Relaxed crystal structures

Y2Cu5Bi (P-6m2), relaxed in r2SCAN:
{"group": "P-6m2", "cell": {"a": 4.676, "c": 8.596}, "sites": [["Y", "2g", 0, 0, 0.2909], ["Cu", "2h", "1/3", "2/3", 0.1381], ["Cu", "3j", 0.8303, 0.1697, 0], ["Bi", "1d", "1/3", "2/3", 0.5]]}

Y2Cu5Bi (Amm2), relaxed in r2SCAN:
{"group": "Amm2", "cell": {"a": 4.842, "b": 4.122, "c": 15.48}, "sites": [["Y", "2a", 0, 0, 0.007], ["Y", "2b", 0.5, 0, 0.3032], ["Cu", "2b", 0.5, 0, 0.5075], ["Cu", "2b", 0.5, 0, 0.1094], ["Cu", "4c", 0.2465, 0, 0.643], ["Cu", "2a", 0, 0, 0.1872], ["Bi", "2a", 0, 0, 0.8102]]}

Y2Cu5Bi (Pmm2), relaxed in r2SCAN:
{"group": "Pmm2", "cell": {"a": 4.847, "b": 4.131, "c": 75.188}, "sites": [["Y", "1a", 0, 0, 0], ["Cu", "1d", 0.5, 0.5, 0.0012], ["Cu", "1c", 0.5, 0, 0.02], ["Cu", "2f", 0.2471, 0.5, 0.0292], ["Cu", "1a", 0, 0, 0.0384], ["Y", "1c", 0.5, 0, 0.0579], ["Cu", "1b", 0, 0.5, 0.0583], ["Cu", "1a", 0, 0, 0.0775], ["Cu", "2f", 0.2507, 0.5, 0.087], ["Cu", "1c", 0.5, 0, 0.0963], ["Y", "1a", 0, 0, 0.1157], ["Cu", "1d", 0.5, 0.5, 0.1159], ["Cu", "1c", 0.5, 0, 0.1352], ["Cu", "2f", 0.2496, 0.5, 0.1446], ["Cu", "1a", 0, 0, 0.154], ["Y", "1c", 0.5, 0, 0.1734], ["Cu", "1b", 0, 0.5, 0.1735], ["Cu", "1a", 0, 0, 0.1929], ["Cu", "2f", 0.2501, 0.5, 0.2023], ["Cu", "1c", 0.5, 0, 0.2117], ["Y", "1a", 0, 0, 0.2312], ["Cu", "1d", 0.5, 0.5, 0.2312], ["Cu", "1c", 0.5, 0, 0.2506], ["Cu", "2f", 0.25, 0.5, 0.26], ["Cu", "1a", 0, 0, 0.2695], ["Y", "1c", 0.5, 0, 0.2889], ["Cu", "1b", 0, 0.5, 0.2889], ["Cu", "1a", 0, 0, 0.3083], ["Cu", "2f", 0.2499, 0.5, 0.3178], ["Cu", "1c", 0.5, 0, 0.3272], ["Y", "1a", 0, 0, 0.3466], ["Cu", "1d", 0.5, 0.5, 0.3467], ["Cu", "1c", 0.5, 0, 0.3661], ["Cu", "2f", 0.2502, 0.5, 0.3756], ["Cu", "1a", 0, 0, 0.385], ["Y", "1c", 0.5, 0, 0.4044], ["Cu", "1b", 0, 0.5, 0.4045], ["Cu", "1a", 0, 0, 0.4239], ["Cu", "2f", 0.2498, 0.5, 0.4334], ["Cu", "1c", 0.5, 0, 0.4428], ["Y", "1a", 0, 0, 0.4622], ["Cu", "1d", 0.5, 0.5, 0.4624], ["Cu", "1c", 0.5, 0, 0.4818], ["Cu", "2f", 0.2498, 0.5, 0.4913], ["Cu", "1a", 0, 0, 0.5007], ["Y", "1c", 0.5, 0, 0.5202], ["Cu", "1b", 0, 0.5, 0.5204], ["Cu", "1a", 0, 0, 0.5411], ["Cu", "2f", 0.2509, 0.5, 0.549], ["Cu", "1c", 0.5, 0, 0.5578], ["Y", "1a", 0, 0, 0.5808], ["Bi", "1d", 0.5, 0.5, 0.5837], ["Y", "1d", 0.5, 0.5, 0.6257], ["Bi", "1a", 0, 0, 0.624], ["Y", "1a", 0, 0, 0.6664], ["Bi", "1d", 0.5, 0.5, 0.667], ["Y", "1d", 0.5, 0.5, 0.7089], ["Bi", "1a", 0, 0, 0.7084], ["Y", "1a", 0, 0, 0.7505], ["Bi", "1d", 0.5, 0.5, 0.7506], ["Y", "1d", 0.5, 0.5, 0.7926], ["Bi", "1a", 0, 0, 0.7924], ["Y", "1a", 0, 0, 0.8343], ["Bi", "1d", 0.5, 0.5, 0.8345], ["Y", "1d", 0.5, 0.5, 0.8766], ["Bi", "1a", 0, 0, 0.8761], ["Y", "1a", 0, 0, 0.9177], ["Bi", "1d", 0.5, 0.5, 0.9188], ["Y", "1d", 0.5, 0.5, 0.9613], ["Bi", "1a", 0, 0, 0.9592]]}

Y2Cu5Bi (Pmm2), relaxed in r2SCAN:
{"group": "Pmm2", "cell": {"a": 4.927, "b": 4.089, "c": 7.243}, "sites": [["Y", "1a", 0, 0, 0], ["Y", "1c", 0.5, 0, 0.5943], ["Cu", "1d", 0.5, 0.5, 0.973], ["Cu", "1c", 0.5, 0, 0.1901], ["Cu", "2f", 0.2495, 0.5, 0.2798], ["Cu", "1a", 0, 0, 0.3724], ["Bi", "1b", 0, 0.5, 0.658]]}

Y2Cu5Bi (P4/mmm), relaxed in r2SCAN:
{"group": "P4/mmm", "cell": {"a": 4.651, "c": 6.509}, "sites": [["Bi", "1a", 0, 0, 0], ["Y", "1c", 0.5, 0.5, 0], ["Y", "1b", 0, 0, 0.5], ["Cu", "1d", 0.5, 0.5, 0.5], ["Cu", "4i", 0, 0.5, 0.2862]]}

Y2Cu5Bi (Amm2), relaxed in r2SCAN:
{"group": "Amm2", "cell": {"a": 4.858, "b": 4.123, "c": 149.425}, "sites": [["Y", "2a", 0, 0, 0], ["Cu", "2b", 0.5, 0, 0.4988], ["Cu", "2b", 0.5, 0, 0.0088], ["Cu", "4c", 0.2489, 0, 0.5136], ["Cu", "2a", 0, 0, 0.0187], ["Y", "2b", 0.5, 0, 0.0283], ["Cu", "2a", 0, 0, 0.5283], ["Cu", "2a", 0, 0, 0.038], ["Cu", "4c", 0.2508, 0, 0.5428], ["Cu", "2b", 0.5, 0, 0.0476], ["Y", "2a", 0, 0, 0.0574], ["Cu", "2b", 0.5, 0, 0.5574], ["Cu", "2b", 0.5, 0, 0.0671], ["Cu", "4c", 0.2496, 0, 0.5719], ["Cu", "2a", 0, 0, 0.0766], ["Y", "2b", 0.5, 0, 0.0864], ["Cu", "2a", 0, 0, 0.5864], ["Cu", "2a", 0, 0, 0.0962], ["Cu", "4c", 0.2501, 0, 0.6009], ["Cu", "2b", 0.5, 0, 0.1057], ["Y", "2a", 0, 0, 0.1155], ["Cu", "2b", 0.5, 0, 0.6155], ["Cu", "2b", 0.5, 0, 0.1252], ["Cu", "4c", 0.25, 0, 0.63], ["Cu", "2a", 0, 0, 0.1347], ["Y", "2b", 0.5, 0, 0.1445], ["Cu", "2a", 0, 0, 0.6445], ["Cu", "2a", 0, 0, 0.1543], ["Cu", "4c", 0.2498, 0, 0.6591], ["Cu", "2b", 0.5, 0, 0.1638], ["Y", "2a", 0, 0, 0.1736], ["Cu", "2b", 0.5, 0, 0.6736], ["Cu", "2b", 0.5, 0, 0.1834], ["Cu", "4c", 0.2502, 0, 0.6881], ["Cu", "2a", 0, 0, 0.1929], ["Y", "2b", 0.5, 0, 0.2026], ["Cu", "2a", 0, 0, 0.7027], ["Cu", "2a", 0, 0, 0.2124], ["Cu", "4c", 0.2498, 0, 0.7173], ["Cu", "2b", 0.5, 0, 0.222], ["Y", "2a", 0, 0, 0.2317], ["Cu", "2b", 0.5, 0, 0.7318], ["Cu", "2b", 0.5, 0, 0.2416], ["Cu", "4c", 0.2498, 0, 0.7464], ["Cu", "2a", 0, 0, 0.2511], ["Y", "2b", 0.5, 0, 0.2609], ["Cu", "2a", 0, 0, 0.761], ["Cu", "2a", 0, 0, 0.2714], ["Cu", "4c", 0.2509, 0, 0.7754], ["Cu", "2b", 0.5, 0, 0.2798], ["Y", "2a", 0, 0, 0.2913], ["Bi", "2b", 0.5, 0, 0.7928], ["Y", "2b", 0.5, 0, 0.814], ["Bi", "2a", 0, 0, 0.3131], ["Y", "2a", 0, 0, 0.3344], ["Bi", "2b", 0.5, 0, 0.8347], ["Y", "2b", 0.5, 0, 0.8558], ["Bi", "2a", 0, 0, 0.3556], ["Y", "2a", 0, 0, 0.3767], ["Bi", "2b", 0.5, 0, 0.8768], ["Y", "2b", 0.5, 0, 0.8979], ["Bi", "2a", 0, 0, 0.3979], ["Y", "2a", 0, 0, 0.419], ["Bi", "2b", 0.5, 0, 0.9189], ["Y", "2b", 0.5, 0, 0.9399], ["Bi", "2a", 0, 0, 0.4401], ["Y", "2a", 0, 0, 0.4611], ["Bi", "2b", 0.5, 0, 0.961], ["Y", "2b", 0.5, 0, 0.9816], ["Bi", "2a", 0, 0, 0.4829]]}

Y2Cu5Bi (Pmm2), relaxed in r2SCAN:
{"group": "Pmm2", "cell": {"a": 8.82, "b": 4.165, "c": 40.639}, "sites": [["Y", "1a", 0, 0, 0], ["Cu", "2e", 0.3424, 0, -0.0006], ["Cu", "1d", 0.5, 0.5, -0.0028], ["Cu", "2f", 0.2493, 0.5, 0.0252], ["Y", "1c", 0.5, 0, 0.0586], ["Cu", "2e", 0.1708, 0, 0.0574], ["Cu", "1b", 0, 0.5, 0.0556], ["Cu", "2f", 0.2486, 0.5, 0.0868], ["Y", "1a", 0, 0, 0.1171], ["Cu", "2e", 0.3296, 0, 0.1174], ["Cu", "1d", 0.5, 0.5, 0.1171], ["Cu", "2f", 0.2498, 0.5, 0.1472], ["Y", "1c", 0.5, 0, 0.1774], ["Cu", "2e", 0.1692, 0, 0.1772], ["Cu", "1b", 0, 0.5, 0.1772], ["Cu", "2f", 0.25, 0.5, 0.2073], ["Y", "1a", 0, 0, 0.2375], ["Cu", "2e", 0.3308, 0, 0.2374], ["Cu", "1d", 0.5, 0.5, 0.2374], ["Cu", "2f", 0.25, 0.5, 0.2674], ["Y", "1c", 0.5, 0, 0.2975], ["Cu", "2e", 0.1691, 0, 0.2975], ["Cu", "1b", 0, 0.5, 0.2974], ["Cu", "2f", 0.25, 0.5, 0.3275], ["Y", "1a", 0, 0, 0.3576], ["Cu", "2e", 0.331, 0, 0.3576], ["Cu", "1d", 0.5, 0.5, 0.3577], ["Cu", "2f", 0.25, 0.5, 0.3876], ["Y", "1c", 0.5, 0, 0.4179], ["Cu", "2e", 0.1688, 0, 0.4176], ["Cu", "1b", 0, 0.5, 0.4176], ["Cu", "2f", 0.2509, 0.5, 0.4476], ["Y", "1a", 0, 0, 0.4774], ["Cu", "2e", 0.3337, 0, 0.4777], ["Cu", "1d", 0.5, 0.5, 0.4784], ["Cu", "2f", 0.2524, 0.5, 0.5077], ["Y", "1c", 0.5, 0, 0.5392], ["Cu", "2e", 0.1651, 0, 0.539], ["Cu", "1b", 0, 0.5, 0.5351], ["Cu", "2f", 0.2504, 0.5, 0.5664], ["Y", "2e", 0.2469, 0, 0.6185], ["Bi", "1b", 0, 0.5, 0.6109], ["Bi", "1d", 0.5, 0.5, 0.6084], ["Bi", "2e", 0.2502, 0, 0.6945], ["Y", "1b", 0, 0.5, 0.6948], ["Y", "1d", 0.5, 0.5, 0.6935], ["Y", "2e", 0.2498, 0, 0.7728], ["Bi", "1b", 0, 0.5, 0.7729], ["Bi", "1d", 0.5, 0.5, 0.7717], ["Bi", "2e", 0.2491, 0, 0.8507], ["Y", "1b", 0, 0.5, 0.8522], ["Y", "1d", 0.5, 0.5, 0.85], ["Y", "2e", 0.2559, 0, 0.9271], ["Bi", "1b", 0, 0.5, 0.936], ["Bi", "1d", 0.5, 0.5, 0.9291]]}

Y2Cu5Bi (Cmcm), relaxed in r2SCAN:
{"group": "Cmcm", "cell": {"a": 4.116, "b": 149.469, "c": 4.861}, "sites": [["Y", "4c", 0, 0.0078, 0.25], ["Cu", "4c", 0, 0.4934, 0.25], ["Cu", "4c", 0, 0.9831, 0.25], ["Cu", "8f", 0, 0.5217, -0.0014], ["Cu", "4c", 0, 0.0266, 0.25], ["Y", "4c", 0, 0.9637, 0.25], ["Cu", "4c", 0, 0.5363, 0.25], ["Cu", "4c", 0, 0.0461, 0.25], ["Cu", "8f", 0, 0.5508, -0.0001], ["Cu", "4c", 0, 0.9444, 0.25], ["Y", "4c", 0, 0.0654, 0.25], ["Cu", "4c", 0, 0.4346, 0.25], ["Cu", "4c", 0, 0.9248, 0.25], ["Cu", "8f", 0, 0.58, 0], ["Cu", "4c", 0, 0.0847, 0.25], ["Y", "4c", 0, 0.9056, 0.25], ["Cu", "4c", 0, 0.5945, 0.25], ["Cu", "4c", 0, 0.1043, 0.25], ["Cu", "8f", 0, 0.6091, -0.0003], ["Cu", "4c", 0, 0.8862, 0.25], ["Y", "4c", 0, 0.1236, 0.25], ["Cu", "4c", 0, 0.3763, 0.25], ["Cu", "4c", 0, 0.8659, 0.25], ["Cu", "8f", 0, 0.6381, 0.0009], ["Cu", "4c", 0, 0.1425, 0.25], ["Y", "4c", 0, 0.846, 0.25], ["Bi", "4c", 0, 0.6555, 0.25], ["Y", "4c", 0, 0.6767, 0.25], ["Bi", "4c", 0, 0.8242, 0.25], ["Y", "4c", 0, 0.8029, 0.25], ["Bi", "4c", 0, 0.6975, 0.25], ["Y", "4c", 0, 0.7185, 0.25], ["Bi", "4c", 0, 0.7817, 0.25], ["Y", "4c", 0, 0.7606, 0.25], ["Bi", "4c", 0, 0.7395, 0.25]]}

Y2Cu5Bi (Pmm2), no spin, relaxed in r2SCAN:
{"group": "Pmm2", "cell": {"a": 8.81, "b": 4.167, "c": 24.458}, "sites": [["Y", "1a", 0, 0, 0], ["Cu", "2e", 0.3423, 0, 0.9988], ["Cu", "1d", 0.5, 0.5, 0.9936], ["Cu", "2f", 0.25, 0.5, 0.0413], ["Y", "1c", 0.5, 0, 0.0971], ["Cu", "2e", 0.1712, 0, 0.0951], ["Cu", "1b", 0, 0.5, 0.092], ["Cu", "2f", 0.2487, 0.5, 0.1438], ["Y", "1a", 0, 0, 0.1941], ["Cu", "2e", 0.3295, 0, 0.1948], ["Cu", "1d", 0.5, 0.5, 0.1944], ["Cu", "2f", 0.2495, 0.5, 0.244], ["Y", "1c", 0.5, 0, 0.2949], ["Cu", "2e", 0.1697, 0, 0.2941], ["Cu", "1b", 0, 0.5, 0.2941], ["Cu", "2f", 0.2508, 0.5, 0.344], ["Y", "1a", 0, 0, 0.3935], ["Cu", "2e", 0.3333, 0, 0.3939], ["Cu", "1d", 0.5, 0.5, 0.3952], ["Cu", "2f", 0.2522, 0.5, 0.4437], ["Y", "1c", 0.5, 0, 0.4961], ["Cu", "2e", 0.1661, 0, 0.4957], ["Cu", "1b", 0, 0.5, 0.4895], ["Cu", "2f", 0.2497, 0.5, 0.5413], ["Y", "2e", 0.2464, 0, 0.6275], ["Bi", "1b", 0, 0.5, 0.6157], ["Bi", "1d", 0.5, 0.5, 0.6107], ["Bi", "2e", 0.2492, 0, 0.7534], ["Y", "1b", 0, 0.5, 0.757], ["Y", "1d", 0.5, 0.5, 0.7502], ["Y", "2e", 0.2568, 0, 0.881], ["Bi", "1b", 0, 0.5, 0.8931], ["Bi", "1d", 0.5, 0.5, 0.8802]]}

Y2Cu5Bi (Imm2), relaxed in r2SCAN:
{"group": "Imm2", "cell": {"a": 4.687, "b": 4.227, "c": 15.177}, "sites": [["Y", "2a", 0, 0, 0], ["Y", "2b", 0, 0.5, 0.3086], ["Cu", "2a", 0, 0, 0.4802], ["Cu", "2b", 0, 0.5, 0.6038], ["Cu", "4c", 0.2532, 0, 0.6253], ["Cu", "2a", 0, 0, 0.1808], ["Bi", "2b", 0, 0.5, 0.8393]]}

Y2Cu5Bi (R-3m), relaxed in r2SCAN:
{"group": "R-3m", "cell": {"a": 4.877, "c": 221.952}, "sites": [["Y", "3a", 0, 0, 0], ["Cu", "6c", 0, 0, 0.3334], ["Y", "6c", 0, 0, 0.0185], ["Cu", "6c", 0, 0, 0.3518], ["Cu", "6c", 0, 0, 0.6853], ["Y", "6c", 0, 0, 0.037], ["Cu", "6c", 0, 0, 0.3705], ["Cu", "6c", 0, 0, 0.7037], ["Y", "6c", 0, 0, 0.0555], ["Cu", "6c", 0, 0, 0.389], ["Cu", "6c", 0, 0, 0.7224], ["Y", "6c", 0, 0, 0.074], ["Cu", "6c", 0, 0, 0.4078], ["Cu", "6c", 0, 0, 0.7408], ["Cu", "18h", 0.5005, 0.4995, 0.0093], ["Cu", "18h", 0.4995, 0.5005, 0.0278], ["Cu", "18h", 0.5006, 0.4994, 0.0464], ["Cu", "18h", 0.4989, 0.5011, 0.065], ["Cu", "18h", 0.5014, 0.4986, 0.0835], ["Cu", "6c", 0, 0, 0.76], ["Y", "6c", 0, 0, 0.0913], ["Bi", "6c", 0, 0, 0.4325], ["Y", "6c", 0, 0, 0.7737], ["Bi", "6c", 0, 0, 0.1141], ["Y", "6c", 0, 0, 0.4551], ["Bi", "6c", 0, 0, 0.7957], ["Y", "6c", 0, 0, 0.1367], ["Bi", "6c", 0, 0, 0.4774], ["Y", "6c", 0, 0, 0.8183], ["Bi", "6c", 0, 0, 0.1591], ["Y", "3b", 0, 0, 0.5]]}

Y2Cu5Bi (P21/m), relaxed in r2SCAN:
{"group": "P2_1/m", "cell": {"a": 4.092, "b": 4.845, "c": 30.126, "beta": 93.69}, "sites": [["Y", "2e", 0.0654, 0.25, 0.1116], ["Y", "2e", 0.1773, 0.25, 0.3463], ["Y", "2e", 0.2753, 0.25, 0.553], ["Y", "2e", 0.8671, 0.25, 0.7462], ["Cu", "2e", 0.0202, 0.25, 0.0131], ["Cu", "2e", 0.1136, 0.25, 0.2095], ["Cu", "2e", 0.4321, 0.25, 0.8864], ["Cu", "2e", 0.6371, 0.25, 0.2605], ["Cu", "2e", 0.9095, 0.25, 0.8393], ["Cu", "2e", 0.9537, 0.25, 0.9335], ["Cu", "4f", 0.3974, 0.0008, 0.8133], ["Cu", "4f", 0.4665, 0.5009, 0.9589], ["Bi", "2e", 0.2256, 0.25, 0.4488], ["Bi", "2e", 0.3262, 0.25, 0.6609]]}
